Relaxed structures: P4mm BaTiO3(110) on P42/mnm MnF2(100)

2 cells of BaTiO3(110) on 3 of MnF2(100), with [1-10] along [01-1]; the film is strained by +4.9% and +0.2% in the plane and −0.9% along its normal. The learned potential PET-MAD placed the film on the substrate, for up to three pairs of terminations. DFT then relaxed up to 6 Å on each side of the interface, with the rest of the substrate held and the rest of the film rigid, and the same atoms of each slab alone.

The strained slab of P4mm BaTiO3(110) alone (14 Ba, 42 O and 14 Ti atoms), relaxed in r2SCAN+rVV10:
70
Lattice="3.2897 4.8354 0 -6.5793 4.8354 0 0 0 33.6" pbc="T T F"
O -0.115 0.279 7.296
O -1.812 5.042 7.287
Ba -0.955 2.609 8.331
Ba -4.22 5.079 8.336
Ti 2.545 4.056 8.517
O 0.655 5.092 8.503
Ti -1.054 5.988 8.522
O -2.656 7.524 8.467
O 1.37 2.496 9.704
O -3.348 2.829 9.694
O -0.179 0.171 9.96
O -1.764 5.135 9.955
Ti 0.834 1.427 11.199
O -1.027 2.698 11.187
Ti -2.558 3.703 11.192
O -4.302 5.132 11.197
Ba -2.561 7.47 11.234
Ba 0.709 5.004 11.258
O 1.477 2.641 12.563
O -3.429 2.687 12.564
O -0.185 0.195 12.662
O -1.77 5.143 12.657
Ba -0.911 2.608 14.011
Ti 2.438 3.776 14.011
Ba -4.201 5.026 14.011
O 0.604 5.121 14.011
Ti -0.852 6.194 14.011
O -2.686 7.539 14.011
O -0.16 0.241 15.4
O -3.45 2.659 15.4
O 1.485 2.659 15.407
O -1.804 5.077 15.407
Ti 0.793 1.359 16.797
O -1.041 2.704 16.797
Ti -2.497 3.776 16.797
Ba 0.734 5.026 16.797
O -4.33 5.121 16.797
Ba -2.556 7.443 16.797
O -0.16 0.242 18.193
O -3.449 2.659 18.193
O 1.484 2.659 18.186
O -1.805 5.076 18.186
Ba -0.911 2.608 19.582
Ti 2.438 3.776 19.583
Ba -4.201 5.026 19.582
O 0.604 5.121 19.583
Ti -0.852 6.194 19.583
O -2.686 7.539 19.583
O -0.16 0.241 20.972
O -3.45 2.659 20.972
O 1.485 2.659 20.979
O -1.804 5.077 20.979
Ti 0.845 1.449 22.379
O -1.01 2.716 22.389
Ti -2.444 3.866 22.379
O -4.3 5.133 22.389
Ba 0.738 5.07 22.355
Ba -2.551 7.488 22.355
O -0.166 0.193 23.68
O -3.455 2.61 23.68
O 1.401 2.516 23.84
O -1.888 4.934 23.84
Ti 2.537 4.071 25.102
Ti -0.753 6.489 25.102
O 0.593 5.023 25.156
O -2.697 7.441 25.156
Ba -0.889 2.656 25.254
Ba -4.179 5.074 25.254
O -0.1 0.266 26.321
O -3.389 2.684 26.321
